Relaxed structures: Si0.5625Ge0.4375/Si0.5Ge0.5 on Si(001)

Each layer is strained to the substrate's lattice, and an alloy is one quasirandom cell.

A superlattice of the two layers (Ge41Si55), relaxed in r2SCAN:
96
Lattice="7.682 0 0 0 7.682 0 0 0 33.5698" pbc="T T T"
Si 7.679 0.001 0.713
Ge 0.02 3.837 0.719
Ge 3.822 3.844 0.688
Si 3.845 7.678 0.683
Si 1.925 7.666 2.048
Si 5.758 -0.001 2.068
Si 1.926 3.855 2.116
Ge 5.757 3.839 2.151
Si 1.903 5.78 3.447
Ge 1.926 1.901 3.478
Si 5.757 1.868 3.5
Si 5.779 5.81 3.478
Si 0.004 5.801 4.834
Si 3.859 1.879 4.876
Si 7.665 1.88 4.864
Ge 3.837 5.803 4.852
Ge 7.673 3.848 6.214
Si 0.02 7.674 6.245
Si 3.821 0.021 6.281
Ge 3.851 3.818 6.252
Si 1.911 7.665 7.628
Ge 5.77 0.004 7.657
Ge 5.772 3.837 7.718
Ge 1.911 3.858 7.686
Si 1.919 5.809 9.047
Ge 1.888 1.871 9.075
Si 5.79 1.9 9.103
Si 5.762 5.782 9.075
Ge 3.858 1.879 10.495
Si 7.664 1.88 10.492
Ge 0.003 5.809 10.462
Ge 3.837 5.809 10.463
Si 7.674 0.023 11.91
Ge 0.021 3.822 11.857
Ge 3.816 3.853 11.892
Si 3.847 7.675 11.94
Si 5.771 0.005 13.298
Ge 5.772 3.839 13.314
Si 1.906 3.862 13.289
Si 1.91 7.666 13.268
Si 1.885 5.766 14.649
Ge 1.917 1.921 14.671
Si 5.765 1.897 14.701
Si 5.795 5.788 14.672
Ge 3.839 5.748 16.027
Si 3.856 1.935 16.06
Si 7.667 1.934 16.072
Si 0 5.75 16.052
Si 3.844 3.824 17.434
Si 7.678 3.845 17.431
Ge 3.838 0.02 17.468
Ge 0.002 7.679 17.466
Si 5.758 3.822 18.797
Si 1.924 3.858 18.79
Si 5.758 0.019 18.866
Si 1.924 7.664 18.869
Ge 1.939 1.941 20.217
Si 5.741 1.939 20.202
Si 1.946 5.74 20.198
Ge 5.738 5.743 20.217
Si 3.871 1.952 21.609
Ge 7.647 1.954 21.629
Ge 0.036 5.727 21.623
Si 3.81 5.729 21.611
Ge 3.841 0 22.986
Si 3.841 3.84 22.99
Si 0 3.842 23.052
Ge 0.001 7.68 23.053
Ge 1.937 3.81 24.422
Ge 5.745 3.872 24.421
Ge 1.94 0.031 24.485
Ge 5.743 7.649 24.484
Si 1.952 1.942 25.886
Ge 5.733 1.94 25.885
Ge 1.951 5.741 25.887
Si 5.73 5.739 25.886
Ge 0.032 1.956 27.29
Si 3.814 1.955 27.287
Si 3.869 5.725 27.287
Ge 7.65 5.725 27.291
Ge 7.681 0 28.719
Si 0.001 3.84 28.738
Si 3.841 3.84 28.681
Ge 3.843 7.681 28.654
Si 5.741 0.031 30.087
Si 5.745 3.809 30.067
Si 1.938 3.871 30.07
Si 1.942 7.65 30.081
Ge 1.958 1.915 31.446
Ge 5.728 5.761 31.447
Si 5.727 1.921 31.465
Si 1.954 5.765 31.462
Si 3.86 1.899 32.877
Ge 7.663 1.895 32.853
Ge 0.021 5.784 32.857
Si 3.822 5.782 32.869
